Relaxed structures from a DFT study of Mn substituting for Ru at the coincidence interface of RuAl(110) with N-terminated TiN(111)

They can include metastable forms and reference structures, such as a clean host or a free molecule. Learned potentials proposed many of the starting structures, and made any amorphous part.

A periodic cell (Al78MnN84Ru77Ti63, net moment 3.5 μB), relaxed in r2SCAN with the first 68 atoms held:
303
Lattice="-2.9827 8.4365 0 -17.8964 -4.2182 0 0.0428 -0.6317 20.9972" pbc="T T T"
Ti -6.276 -0.769 17.341
Ti -1.321 0.802 17.264
Ti -15.205 1.019 17.34
Ti -4.257 1.421 17.283
Ti -18.213 1.636 17.342
Ti -11.225 5.445 17.327
Ti -3.301 6.458 17.33
Ti -16.229 -4.036 17.393
Ti -11.24 -2.417 17.398
Ti -17.233 -1.185 17.447
Ti -9.238 -0.168 17.371
Ti -12.188 0.432 17.402
Ti -7.21 2.055 17.411
Ti -16.2 3.789 17.416
Ti -5.223 4.242 17.444
Ti -8.235 4.855 17.353
Ti -6.272 7.06 17.384
Ti -14.247 -1.791 17.511
Ti -10.185 2.658 17.452
Ti -13.209 3.204 17.458
Ti -2.273 3.633 17.485
N -17.883 -4.485 18.329
N -19.894 1.172 18.316
N -3.921 3.05 18.325
N -17.866 3.3 18.32
N -6.909 3.782 18.322
N -18.877 -1.853 18.401
N -2.942 0.342 18.428
N -14.887 2.618 18.404
N -9.933 4.431 18.433
N -4.916 5.973 18.383
N -15.898 -2.361 18.492
N -10.828 -0.698 18.526
N -16.986 0.495 18.493
N -5.899 0.877 18.505
N -8.864 1.602 18.53
N -11.845 2.06 18.506
N -12.892 4.904 18.521
N -12.853 -2.908 18.565
N -7.933 -1.406 18.616
N -13.88 -0.031 18.613
N -7.905 6.545 18.618
Ru -12.301 -0.96 19.931
Ru -15.267 -0.964 19.99
Ru -9.402 -0.799 20.03
Ru -6.415 -0.804 19.986
Al -1.974 1.276 20.005
Ru -18.279 -0.886 20.083
Ru -3.489 -0.833 20.1
Al -13.861 1.266 20.127
Ru -9.4 3.31 20.069
Ru -12.399 3.364 20.076
Al -10.833 5.459 20.068
Al -16.813 -3.007 20.161
Al -10.811 -3.02 20.215
Al -19.839 1.221 20.199
Al -16.813 1.253 20.227
Al -10.934 1.277 20.153
Al -7.927 1.266 20.227
Al -4.974 1.277 20.187
Ru -18.278 3.332 20.22
Ru -3.528 3.348 20.229
Ru -15.349 3.351 20.187
Ru -6.46 3.392 20.171
Al -7.901 5.463 20.235
Al -4.966 5.511 20.235
Ru -3.383 7.598 20.181
Al -13.825 -3.034 20.267
Ru -18.414 -2.366 1.167
Ru -15.416 -2.367 1.217
Ru -12.385 -2.342 1.228
Al -16.878 -0.262 1.244
Al -13.912 -0.266 1.245
Ru -15.367 1.826 1.179
Ru -12.414 1.824 1.155
Ru -9.448 1.824 1.208
Ru -18.375 1.855 1.206
Ru -6.459 1.855 1.218
Ru -3.459 1.885 1.181
Al -13.865 3.964 1.241
Al -10.921 3.956 1.202
Ru -12.385 6.106 1.182
Ru -9.462 6.087 1.154
Ru -6.479 6.086 1.246
Ru -3.481 6.073 1.213
Al -10.932 -0.253 1.266
Al -7.914 -0.248 1.278
Al -4.968 -0.239 1.272
Al -2.029 -0.248 1.259
Al -19.903 3.96 1.307
Al -16.875 3.964 1.306
Al -7.972 3.963 1.265
Al -4.991 3.977 1.347
Al -1.937 3.975 1.265
Al -16.921 -2.374 3.328
Al -13.909 -2.37 3.336
Al -10.897 -2.376 3.338
Ru -15.411 -0.266 3.337
Ru -12.42 -0.261 3.34
Al -16.89 1.846 3.326
Al -13.899 1.843 3.326
Al -10.941 1.84 3.335
Al -7.938 1.84 3.341
Al -19.875 1.854 3.341
Al -4.949 1.855 3.341
Al -1.994 1.851 3.328
Ru -12.407 3.946 3.307
Ru -15.397 3.951 3.324
Ru -9.436 3.951 3.308
Al -10.923 6.061 3.331
Al -7.968 6.066 3.331
Al -4.968 6.064 3.347
Ru -18.385 -0.264 3.352
Ru -9.428 -0.269 3.356
Ru -6.447 -0.26 3.353
Ru -3.479 -0.254 3.357
Ru -18.387 3.96 3.369
Ru -6.47 3.952 3.379
Ru -3.46 3.956 3.371
Ru -3.495 8.18 3.357
Ru -18.414 -2.379 5.449
Ru -15.409 -2.387 5.432
Ru -12.411 -2.383 5.425
Al -10.928 -0.273 5.446
Ru -15.412 1.833 5.442
Ru -9.418 1.834 5.421
Al -13.949 3.944 5.387
Al -10.891 3.936 5.386
Ru -9.435 6.055 5.443
Ru -6.463 6.056 5.446
Al -16.908 -0.276 5.475
Al -13.919 -0.273 5.453
Al -7.922 -0.279 5.466
Al -4.969 -0.269 5.476
Al -2.01 -0.271 5.467
Ru -18.385 1.842 5.461
Ru -6.439 1.843 5.471
Ru -3.481 1.846 5.483
Ru -12.435 1.882 5.483
Al -19.888 3.95 5.458
Al -16.863 3.947 5.472
Al -7.964 3.946 5.466
Al -4.954 3.952 5.476
Al -1.988 3.953 5.484
Ru -12.409 6.002 5.476
Ru -3.476 6.058 5.455
Al -16.938 -2.4 7.486
Al -13.876 -2.395 7.484
Al -10.951 -2.327 7.502
Al -14.016 1.754 7.536
Al -10.855 1.755 7.452
Al -7.919 1.832 7.519
Al -7.986 6.04 7.525
Al -4.965 6.046 7.538
Al -10.859 6.09 7.521
Ru -18.426 -0.25 7.628
Ru -15.433 -0.308 7.6
Ru -12.43 -0.265 7.58
Ru -9.409 -0.316 7.554
Ru -3.505 -0.306 7.621
Ru -0.526 -0.305 7.572
Al -19.873 1.843 7.551
Al -16.903 1.84 7.552
Al -4.965 1.847 7.594
Al -2.021 1.831 7.563
Ru -18.369 3.941 7.576
Ru -15.29 3.936 7.631
Mn -12.449 3.914 7.619
Ru -9.504 3.933 7.59
Ru -6.449 3.972 7.592
Ru -3.476 3.972 7.647
Ru -6.422 -0.274 7.652
Ru -12.332 1.884 9.49
Al -19.91 3.98 9.524
Ru -12.428 5.873 9.546
Ru -18.389 -2.423 9.624
Ru -15.458 -2.384 9.572
Ru -12.475 -2.433 9.616
Al -10.898 -0.35 9.564
Al -16.94 -0.321 9.579
Al -13.899 -0.264 9.603
Al -7.963 -0.337 9.567
Al -2.061 -0.253 9.589
Ru -9.377 1.76 9.623
Al -7.935 3.896 9.556
Al -4.917 3.89 9.641
Al -16.924 3.953 9.61
Al -5.014 -0.288 9.734
Ru -15.494 1.821 9.731
Ru -3.447 1.811 9.727
Ru -6.449 1.858 9.725
Al -10.843 3.864 9.71
Al -1.978 3.895 9.691
Ru -18.478 1.917 9.812
Ru -9.445 5.976 9.821
Ru -6.45 5.957 9.77
Al -13.929 3.867 9.898
Ru -3.548 6.122 9.856
N -7.901 -1.325 11.232
N -0.009 -0.298 11.221
N -1.974 5.242 11.182
N -7.91 6.625 11.176
N -2.948 0.298 11.281
N -16.742 0.506 11.281
N -3.997 3.143 11.291
N -17.842 3.348 11.297
N -6.976 3.618 11.258
N -9.938 4.35 11.334
N -5.015 5.921 11.269
N -18.854 -1.61 11.381
N -10.919 -0.748 11.423
N -5.906 0.783 11.372
N -11.925 2.198 11.44
N -14.863 2.847 11.399
N -12.897 4.883 11.374
N -12.864 -2.952 11.477
N -15.872 -2.297 11.469
N -13.842 -0.173 11.484
N -8.933 1.445 11.486
Ti -10.621 0.989 12.342
Ti -13.555 1.583 12.299
Ti -2.634 2.004 12.338
Ti -5.657 2.558 12.346
Ti -19.492 2.79 12.289
Ti -14.529 -3.404 12.393
Ti -17.54 -2.791 12.382
Ti -9.561 -1.838 12.374
Ti -7.604 0.363 12.438
Ti -16.506 2.182 12.357
Ti -8.627 3.164 12.39
Ti -3.649 4.781 12.394
Ti -6.601 5.383 12.434
Ti -4.602 7.631 12.405
Ti -12.539 -1.24 12.469
Ti -15.527 -0.639 12.462
Ti -4.617 -0.229 12.471
Ti -18.54 -0.021 12.453
Ti -11.586 3.8 12.546
Ti -9.571 5.994 12.466
Ti -14.523 4.422 12.559
N -1.311 0.855 13.639
N -18.192 1.671 13.626
N -2.295 3.666 13.645
N -5.276 4.237 13.637
N -3.286 6.462 13.606
N -6.274 7.042 13.646
N -16.222 -4.006 13.663
N -14.208 -1.8 13.742
N -17.197 -1.166 13.688
N -6.271 -0.782 13.696
N -9.246 -0.179 13.715
N -12.221 0.442 13.733
N -15.199 1.055 13.694
N -4.282 1.449 13.659
N -7.257 2.032 13.684
N -10.237 2.634 13.717
N -13.212 3.231 13.747
N -16.204 3.844 13.736
N -8.247 4.844 13.659
N -11.229 5.479 13.7
N -11.216 -2.369 13.752
Ti -17.866 -4.537 14.817
Ti -2.965 0.268 14.842
Ti -15.881 -2.3 14.931
Ti -18.875 -1.704 14.865
Ti -7.906 -1.318 14.91
Ti -10.859 -0.718 14.926
Ti -13.876 -0.124 14.938
Ti -16.871 0.502 14.898
Ti -5.942 0.888 14.894
Ti -19.863 1.128 14.856
Ti -8.913 1.509 14.927
Ti -11.903 2.102 14.94
Ti -14.857 2.702 14.93
Ti -3.939 3.117 14.857
Ti -17.857 3.301 14.86
Ti -6.924 3.717 14.874
Ti -9.889 4.333 14.916
Ti -4.976 5.933 14.867
Ti -7.931 6.536 14.896
Ti -12.898 -2.899 14.983
Ti -12.875 4.954 14.96
N -1.64 -0.849 16.047
N -14.536 -3.429 16.128
N -17.537 -2.846 16.06
N -4.614 -0.254 16.105
N -18.537 -0.054 16.099
N -7.591 0.376 16.146
N -2.63 1.983 16.052
N -16.542 2.168 16.105
N -5.602 2.585 16.083
N -19.528 2.798 16.051
N -8.579 3.188 16.119
N -11.556 3.768 16.141
N -3.618 4.782 16.057
N -6.59 5.4 16.083
N -9.564 6.007 16.113
N -9.567 -1.823 16.157
N -12.555 -1.245 16.189
N -15.547 -0.672 16.166
N -10.563 0.979 16.159
N -13.547 1.549 16.15
N -14.53 4.366 16.158

A periodic cell (Al78MnN84Ru77Ti63, net moment 3.7 μB), relaxed in r2SCAN with the first 68 atoms held:
303
Lattice="-2.9827 8.4365 0 -17.8964 -4.2182 0 0.0428 -0.6317 20.9972" pbc="T T T"
Ti -6.276 -0.769 17.341
Ti -1.321 0.802 17.264
Ti -15.205 1.019 17.34
Ti -4.257 1.421 17.283
Ti -18.213 1.636 17.342
Ti -11.225 5.445 17.327
Ti -3.301 6.458 17.33
Ti -16.229 -4.036 17.393
Ti -11.24 -2.417 17.398
Ti -17.233 -1.185 17.447
Ti -9.238 -0.168 17.371
Ti -12.188 0.432 17.402
Ti -7.21 2.055 17.411
Ti -16.2 3.789 17.416
Ti -5.223 4.242 17.444
Ti -8.235 4.855 17.353
Ti -6.272 7.06 17.384
Ti -14.247 -1.791 17.511
Ti -10.185 2.658 17.452
Ti -13.209 3.204 17.458
Ti -2.273 3.633 17.485
N -17.883 -4.485 18.329
N -19.894 1.172 18.316
N -3.921 3.05 18.325
N -17.866 3.3 18.32
N -6.909 3.782 18.322
N -18.877 -1.853 18.401
N -2.942 0.342 18.428
N -14.887 2.618 18.404
N -9.933 4.431 18.433
N -4.916 5.973 18.383
N -15.898 -2.361 18.492
N -10.828 -0.698 18.526
N -16.986 0.495 18.493
N -5.899 0.877 18.505
N -8.864 1.602 18.53
N -11.845 2.06 18.506
N -12.892 4.904 18.521
N -12.853 -2.908 18.565
N -7.933 -1.406 18.616
N -13.88 -0.031 18.613
N -7.905 6.545 18.618
Ru -12.301 -0.96 19.931
Ru -15.267 -0.964 19.99
Ru -9.402 -0.799 20.03
Ru -6.415 -0.804 19.986
Al -1.974 1.276 20.005
Ru -18.279 -0.886 20.083
Ru -3.489 -0.833 20.1
Al -13.861 1.266 20.127
Ru -9.4 3.31 20.069
Ru -12.399 3.364 20.076
Al -10.833 5.459 20.068
Al -16.813 -3.007 20.161
Al -10.811 -3.02 20.215
Al -19.839 1.221 20.199
Al -16.813 1.253 20.227
Al -10.934 1.277 20.153
Al -7.927 1.266 20.227
Al -4.974 1.277 20.187
Ru -18.278 3.332 20.22
Ru -3.528 3.348 20.229
Ru -15.349 3.351 20.187
Ru -6.46 3.392 20.171
Al -7.901 5.463 20.235
Al -4.966 5.511 20.235
Ru -3.383 7.598 20.181
Al -13.825 -3.034 20.267
Ru -18.409 -2.356 1.168
Ru -15.41 -2.36 1.22
Ru -12.381 -2.336 1.228
Al -13.909 -0.26 1.247
Ru -15.365 1.832 1.182
Ru -12.411 1.833 1.155
Ru -9.445 1.835 1.206
Ru -18.37 1.866 1.207
Ru -6.456 1.866 1.218
Ru -3.453 1.896 1.181
Al -13.865 3.971 1.245
Al -10.917 3.966 1.205
Ru -12.383 6.112 1.183
Ru -9.46 6.098 1.154
Ru -6.477 6.096 1.246
Ru -3.476 6.085 1.214
Al -16.874 -0.254 1.25
Al -10.928 -0.245 1.26
Al -7.91 -0.238 1.274
Al -4.962 -0.228 1.271
Al -2.024 -0.238 1.261
Al -19.898 3.971 1.311
Al -16.862 3.971 1.321
Al -7.976 3.974 1.274
Al -4.984 3.988 1.348
Al -1.931 3.986 1.269
Al -16.909 -2.355 3.333
Al -13.897 -2.359 3.344
Al -10.896 -2.359 3.336
Ru -15.399 -0.252 3.343
Ru -12.406 -0.25 3.34
Ru -6.443 -0.24 3.349
Al -19.862 1.874 3.349
Al -16.884 1.864 3.334
Al -13.894 1.856 3.31
Al -10.927 1.859 3.322
Al -7.931 1.865 3.338
Al -4.942 1.875 3.338
Al -1.982 1.872 3.333
Ru -12.4 3.966 3.317
Ru -9.444 3.971 3.328
Al -10.913 6.082 3.324
Al -7.964 6.084 3.33
Al -4.961 6.086 3.341
Ru -18.377 -0.243 3.359
Ru -9.421 -0.248 3.353
Ru -3.473 -0.233 3.357
Ru -18.375 3.978 3.375
Ru -15.373 3.968 3.355
Ru -6.462 3.974 3.375
Ru -3.45 3.977 3.375
Ru -3.483 8.202 3.362
Ru -15.392 -2.365 5.443
Ru -12.388 -2.366 5.445
Ru -9.417 -2.361 5.439
Al -10.913 -0.245 5.448
Ru -15.382 1.862 5.435
Ru -12.417 1.864 5.421
Ru -9.411 1.87 5.42
Ru -9.433 6.083 5.444
Ru -6.454 6.092 5.44
Ru -18.394 -2.342 5.457
Al -13.896 -0.259 5.45
Al -16.891 -0.244 5.481
Al -7.91 -0.24 5.462
Al -4.966 -0.238 5.467
Al -1.997 -0.232 5.467
Ru -18.373 1.867 5.484
Ru -6.43 1.874 5.466
Ru -3.475 1.88 5.479
Al -19.873 3.975 5.47
Al -16.858 3.967 5.485
Al -13.887 3.969 5.473
Al -10.93 3.968 5.456
Al -7.943 3.979 5.457
Al -4.946 3.985 5.477
Al -1.974 3.986 5.498
Ru -3.474 6.089 5.451
Al -16.898 -2.355 7.493
Al -13.861 -2.366 7.508
Al -10.865 -2.361 7.537
Ru -9.395 -0.254 7.544
Al -19.908 1.883 7.546
Al -16.837 1.865 7.535
Al -13.929 1.851 7.522
Al -10.887 1.854 7.451
Al -7.9 1.871 7.521
Al -10.912 6.071 7.525
Al -7.969 6.082 7.522
Al -4.952 6.094 7.538
Ru -15.381 -0.253 7.575
Ru -6.422 -0.254 7.64
Ru -3.506 -0.268 7.604
Ru -0.511 -0.253 7.569
Ru -12.389 -0.245 7.577
Al -4.964 1.881 7.591
Al -2.019 1.877 7.551
Ru -18.359 3.929 7.642
Ru -12.414 3.947 7.611
Ru -15.359 3.969 7.642
Ru -9.418 3.977 7.579
Ru -6.433 4.011 7.591
Ru -18.399 -0.172 7.688
Ru -3.466 4.015 7.656
Al -19.939 4.058 9.54
Ru -18.401 -2.351 9.601
Ru -15.439 -2.368 9.589
Ru -12.419 -2.373 9.633
Al -16.838 -0.342 9.569
Al -13.877 -0.263 9.581
Al -10.859 -0.288 9.551
Al -7.937 -0.251 9.56
Al -2.059 -0.199 9.56
Ru -9.372 1.819 9.623
Ru -12.304 1.861 9.564
Al -10.862 3.928 9.607
Al -7.908 3.949 9.572
Al -4.916 3.943 9.649
Ru -9.362 -2.392 9.696
Al -5.017 -0.251 9.722
Ru -3.451 1.838 9.719
Ru -15.392 1.858 9.722
Ru -6.438 1.902 9.726
Al -2.02 3.921 9.709
Al -16.866 4.02 9.684
Al -13.845 3.935 9.783
Ru -9.431 6.013 9.81
Ru -6.446 6.024 9.767
Mn -18.311 1.849 9.92
Ru -3.571 6.201 9.876
N -19.821 1.042 11.143
N -7.939 -1.338 11.175
N -7.916 6.609 11.182
N -2.972 8.091 11.238
N -2.947 0.3 11.27
N -16.824 0.535 11.257
N -3.985 3.152 11.284
N -17.855 3.311 11.268
N -6.979 3.598 11.271
N -9.944 4.328 11.292
N -5.032 5.884 11.285
N -18.861 -1.63 11.39
N -10.942 -0.776 11.398
N -5.909 0.775 11.36
N -14.859 2.834 11.401
N -12.9 4.863 11.366
N -12.895 -2.986 11.459
N -15.878 -2.318 11.484
N -13.859 -0.169 11.467
N -8.935 1.42 11.474
N -11.929 2.156 11.472
Ti -10.626 0.961 12.339
Ti -13.568 1.57 12.335
Ti -2.635 1.997 12.343
Ti -5.65 2.549 12.343
Ti -14.54 -3.424 12.421
Ti -17.549 -2.798 12.374
Ti -9.574 -1.854 12.412
Ti -15.538 -0.64 12.43
Ti -7.609 0.349 12.442
Ti -16.506 2.178 12.382
Ti -19.505 2.798 12.4
Ti -8.633 3.147 12.385
Ti -3.628 4.79 12.371
Ti -6.601 5.365 12.434
Ti -4.597 7.617 12.372
Ti -12.554 -1.258 12.457
Ti -4.62 -0.242 12.466
Ti -18.533 -0.033 12.47
Ti -11.585 3.784 12.512
Ti -14.522 4.402 12.525
Ti -9.566 5.974 12.457
N -1.317 0.838 13.636
N -18.189 1.657 13.648
N -2.301 3.661 13.644
N -5.281 4.226 13.637
N -3.296 6.448 13.61
N -6.277 7.035 13.64
N -16.219 -4.005 13.674
N -11.225 -2.377 13.742
N -14.216 -1.794 13.737
N -17.204 -1.174 13.684
N -6.277 -0.796 13.684
N -9.253 -0.191 13.711
N -12.226 0.426 13.734
N -15.208 1.041 13.693
N -4.287 1.441 13.653
N -7.26 2.021 13.679
N -10.24 2.623 13.714
N -13.213 3.229 13.744
N -16.207 3.84 13.736
N -8.254 4.832 13.653
N -11.23 5.464 13.692
Ti -17.87 -4.546 14.816
Ti -2.973 0.26 14.842
Ti -15.895 -2.32 14.917
Ti -18.88 -1.711 14.871
Ti -7.906 -1.324 14.906
Ti -10.867 -0.722 14.924
Ti -13.885 -0.13 14.93
Ti -16.877 0.501 14.893
Ti -5.948 0.878 14.886
Ti -19.862 1.113 14.869
Ti -8.918 1.493 14.925
Ti -11.901 2.096 14.939
Ti -14.865 2.701 14.93
Ti -3.944 3.109 14.856
Ti -17.853 3.292 14.88
Ti -6.935 3.705 14.875
Ti -9.895 4.328 14.907
Ti -4.966 5.931 14.853
Ti -7.942 6.526 14.893
Ti -12.891 -2.906 14.975
Ti -12.878 4.943 14.951
N -1.646 -0.852 16.049
N -14.535 -3.431 16.127
N -17.539 -2.846 16.065
N -4.616 -0.259 16.103
N -18.539 -0.062 16.103
N -7.593 0.37 16.145
N -13.549 1.544 16.147
N -2.632 1.977 16.05
N -16.54 2.163 16.11
N -5.605 2.58 16.079
N -19.532 2.794 16.055
N -8.583 3.183 16.116
N -11.56 3.763 16.139
N -3.62 4.776 16.057
N -6.592 5.395 16.076
N -9.568 6 16.112
N -9.569 -1.829 16.153
N -12.559 -1.249 16.186
N -15.548 -0.676 16.162
N -10.566 0.976 16.159
N -14.53 4.365 16.157

A slab (Al78MnN84Ru77Ti63, net moment 2.7 μB), relaxed in r2SCAN with the first 68 atoms held:
303
Lattice="-2.9827 8.4365 0 -17.8964 -4.2182 0 0 0 32.23" pbc="T T F"
Ti -1.321 0.802 12.336
Ti -6.276 -0.769 12.412
Ti -9.238 -0.168 12.442
Ti -15.205 1.019 12.412
Ti -4.257 1.421 12.355
Ti -18.213 1.636 12.414
Ti -8.235 4.855 12.425
Ti -11.225 5.445 12.398
Ti -3.301 6.458 12.401
Ti -11.24 -2.417 12.469
Ti -17.233 -1.185 12.519
Ti -12.188 0.432 12.473
Ti -7.21 2.055 12.483
Ti -10.185 2.658 12.524
Ti -13.209 3.204 12.53
Ti -16.2 3.789 12.487
Ti -5.223 4.242 12.515
Ti -19.212 4.401 12.464
Ti -6.272 7.06 12.455
Ti -14.247 -1.791 12.582
Ti -2.273 3.633 12.556
N -3.921 3.05 13.396
N -17.866 3.3 13.392
N -6.909 3.782 13.394
N -1.998 5.39 13.387
N -2.969 8.17 13.4
N -2.942 0.342 13.499
N -0.981 2.365 13.473
N -14.887 2.618 13.476
N -9.933 4.431 13.505
N -4.916 5.973 13.455
N -12.853 -2.908 13.636
N -15.898 -2.361 13.563
N -10.828 -0.698 13.597
N -16.986 0.495 13.564
N -5.899 0.877 13.577
N -8.864 1.602 13.601
N -11.845 2.06 13.577
N -12.892 4.904 13.593
N -7.933 -1.406 13.687
N -13.88 -0.031 13.684
N -7.905 6.545 13.69
Ru -12.301 -0.96 15.003
Ru -15.267 -0.964 15.062
Ru -9.402 -0.799 15.101
Ru -6.415 -0.804 15.058
Al -1.974 1.276 15.077
Ru -9.4 3.31 15.141
Ru -12.399 3.364 15.148
Al -10.833 5.459 15.139
Al -16.813 -3.007 15.232
Ru -18.279 -0.886 15.155
Al -13.861 1.266 15.199
Al -10.934 1.277 15.225
Ru -6.46 3.392 15.242
Ru -6.472 7.604 15.171
Al -13.825 -3.034 15.338
Al -16.813 1.253 15.299
Al -7.927 1.266 15.298
Al -4.974 1.277 15.258
Ru -18.278 3.332 15.291
Ru -3.528 3.348 15.3
Ru -15.349 3.351 15.258
Al -13.794 5.417 15.286
Al -1.943 5.439 15.27
Al -7.901 5.463 15.307
Al -4.966 5.511 15.307
Ru -3.383 7.598 15.253
N -15.862 -2.291 6.54
N -7.933 -1.292 6.541
N -2.956 0.321 6.5
N -16.857 0.519 6.537
N -5.948 0.921 6.52
N -8.925 1.519 6.549
N -0.954 2.533 6.512
N -3.948 3.134 6.51
N -17.85 3.335 6.534
N -6.938 3.729 6.522
N -9.92 4.326 6.541
N -1.95 5.342 6.513
N -4.942 5.941 6.506
N -7.933 6.54 6.518
N -2.943 8.158 6.506
N -12.888 -2.898 6.559
N -10.907 -0.689 6.56
N -13.879 -0.087 6.559
N -11.898 2.117 6.563
N -14.872 2.725 6.558
N -12.898 4.931 6.558
Ti -2.617 2.022 7.247
Ti -4.607 7.644 7.237
Ti -14.542 -3.407 7.305
Ti -17.524 -2.799 7.264
Ti -9.581 -1.805 7.302
Ti -12.555 -1.2 7.317
Ti -15.535 -0.594 7.3
Ti -4.616 -0.191 7.252
Ti -18.522 0.013 7.269
Ti -7.596 0.407 7.293
Ti -10.57 1.007 7.322
Ti -13.549 1.609 7.317
Ti -16.532 2.217 7.289
Ti -5.604 2.622 7.268
Ti -19.516 2.823 7.255
Ti -8.588 3.219 7.293
Ti -11.57 3.818 7.309
Ti -14.55 4.423 7.316
Ti -3.614 4.832 7.263
Ti -6.6 5.428 7.264
Ti -9.584 6.028 7.278
N -17.191 -1.181 8.83
N -6.275 -0.77 8.814
N -9.256 -0.168 8.844
N -1.297 0.831 8.792
N -4.285 1.434 8.798
N -18.181 1.627 8.824
N -7.264 2.037 8.829
N -2.278 3.647 8.799
N -16.195 3.843 8.845
N -5.276 4.248 8.796
N -19.182 4.446 8.815
N -8.261 4.843 8.814
N -11.241 5.444 8.837
N -3.276 6.45 8.797
N -6.273 7.054 8.795
N -11.236 -2.387 8.858
N -14.208 -1.79 8.858
N -12.23 0.42 8.861
N -15.201 1.017 8.852
N -10.243 2.635 8.852
N -13.215 3.235 8.858
Ti -2.968 0.286 9.873
Ti -16.838 0.49 9.937
Ti -5.959 0.901 9.931
Ti -0.97 2.51 9.912
Ti -3.957 3.106 9.932
Ti -17.835 3.295 9.937
Ti -6.926 3.719 9.95
Ti -9.91 4.327 9.944
Ti -1.953 5.313 9.922
Ti -4.971 5.923 9.925
Ti -7.962 6.531 9.937
Ti -2.923 8.119 9.873
Ti -12.879 -2.907 9.996
Ti -15.857 -2.312 9.978
Ti -7.938 -1.312 9.962
Ti -10.869 -0.714 9.985
Ti -13.838 -0.125 9.98
Ti -8.911 1.514 9.995
Ti -11.892 2.108 9.993
Ti -14.867 2.703 9.97
Ti -12.897 4.931 9.97
N -17.524 -2.855 11.131
N -2.616 1.968 11.119
N -19.529 2.788 11.119
N -3.614 4.775 11.133
N -6.596 5.405 11.148
N -4.628 7.59 11.108
N -9.574 -1.838 11.206
N -12.56 -1.253 11.249
N -15.541 -0.674 11.231
N -4.615 -0.252 11.157
N -18.524 -0.066 11.171
N -7.584 0.371 11.21
N -10.566 0.978 11.226
N -13.549 1.544 11.21
N -16.536 2.159 11.172
N -5.601 2.583 11.156
N -8.591 3.196 11.189
N -11.568 3.767 11.205
N -14.531 4.357 11.219
N -17.51 4.994 11.196
N -9.571 6.003 11.164
Ru -15.32 1.2 17.25
Ru -12.369 1.203 17.227
Ru -0.472 1.227 17.233
Ru -3.414 1.26 17.248
Ru -9.416 5.469 17.229
Ru -15.367 -2.992 17.286
Al -16.831 -0.888 17.309
Al -13.863 -0.892 17.308
Al -10.889 -0.875 17.327
Al -7.87 -0.868 17.349
Al -4.924 -0.862 17.345
Ru -18.328 1.23 17.274
Ru -9.405 1.205 17.278
Ru -6.418 1.232 17.291
Al -13.822 3.342 17.313
Al -10.874 3.337 17.275
Al -7.935 3.34 17.345
Al -1.895 3.35 17.338
Ru -3.438 5.445 17.286
Ru -15.322 5.471 17.299
Ru -12.342 5.485 17.253
Ru -6.436 5.461 17.317
Al -4.969 7.563 17.329
Al -19.86 3.336 17.375
Al -16.818 3.34 17.383
Al -4.947 3.351 17.42
Al -16.869 -2.99 19.39
Al -13.858 -2.988 19.408
Ru -18.33 -0.876 19.415
Ru -15.356 -0.88 19.402
Ru -12.37 -0.876 19.412
Ru -9.392 -0.876 19.425
Ru -6.403 -0.87 19.432
Al -16.835 1.236 19.395
Al -13.855 1.231 19.392
Al -10.888 1.232 19.398
Al -7.905 1.232 19.419
Al -4.908 1.241 19.407
Al -1.939 1.238 19.391
Ru -18.339 3.348 19.432
Ru -15.334 3.343 19.417
Ru -12.36 3.338 19.385
Ru -9.403 3.341 19.408
Ru -3.418 3.341 19.445
Al -13.839 5.449 19.412
Al -4.93 5.447 19.422
Al -10.882 5.456 19.393
Al -7.918 5.455 19.412
Al -1.927 5.455 19.4
Ru -6.412 7.569 19.432
Ru -3.447 7.564 19.43
Ru -6.432 3.338 19.45
Ru -15.354 -2.983 21.517
Al -16.844 -0.877 21.521
Al -13.866 -0.878 21.514
Al -10.88 -0.876 21.524
Al -7.903 -0.868 21.53
Ru -18.332 1.235 21.528
Ru -15.354 1.233 21.521
Ru -12.377 1.228 21.517
Ru -9.393 1.234 21.526
Ru -6.402 1.234 21.537
Ru -3.429 1.24 21.533
Ru -0.449 1.234 21.52
Al -19.829 3.347 21.52
Al -16.838 3.344 21.517
Al -13.851 3.341 21.512
Al -10.893 3.337 21.513
Al -7.904 3.345 21.547
Al -4.929 3.349 21.549
Al -1.923 3.342 21.531
Ru -15.347 5.452 21.527
Ru -12.369 5.452 21.534
Ru -9.414 5.452 21.513
Ru -6.416 5.453 21.548
Ru -3.409 5.454 21.511
Al -4.909 -0.875 21.553
Al -4.933 7.56 21.55
Al -16.84 -2.981 23.615
Al -13.864 -2.987 23.623
Ru -18.33 -0.876 23.62
Ru -15.349 -0.874 23.611
Ru -12.379 -0.879 23.613
Ru -9.398 -0.872 23.623
Ru -6.417 -0.864 23.624
Al -16.847 1.235 23.635
Al -13.862 1.235 23.626
Al -10.893 1.231 23.619
Al -7.906 1.241 23.638
Al -1.927 1.23 23.639
Ru -18.333 3.344 23.613
Ru -15.351 3.343 23.612
Ru -12.376 3.342 23.615
Ru -9.409 3.338 23.614
Ru -3.418 3.336 23.619
Al -1.935 5.449 23.642
Al -13.858 5.451 23.641
Al -7.967 5.455 23.573
Al -4.856 5.452 23.568
Ru -3.411 7.567 23.613
Al -4.918 1.237 23.662
Ru -6.414 3.392 23.722
Al -10.879 5.457 23.652
Ru -6.407 7.519 23.723
Ru -15.36 -2.981 25.717
Ru -18.289 -2.941 25.727
Al -13.866 -0.874 25.701
Al -10.908 -0.904 25.704
Al -7.902 -0.883 25.716
Al -16.822 -0.842 25.7
Al -5.006 -0.779 25.731
Ru -18.34 1.238 25.733
Ru -12.371 1.232 25.723
Ru -9.44 1.192 25.728
Ru -3.383 1.214 25.749
Ru -15.345 1.251 25.722
Al -4.828 3.248 25.727
Al -19.829 3.332 25.701
Al -16.853 3.343 25.7
Al -13.856 3.349 25.702
Al -8.02 3.264 25.719
Al -10.885 3.355 25.705
Al -1.929 3.355 25.711
Ru -15.367 5.441 25.723
Ru -3.504 5.445 25.729
Ru -12.37 5.454 25.741
Ru -9.314 5.46 25.736
Al -4.797 7.642 25.72
Ru -6.449 1.257 25.75
Mn -6.408 5.451 25.778
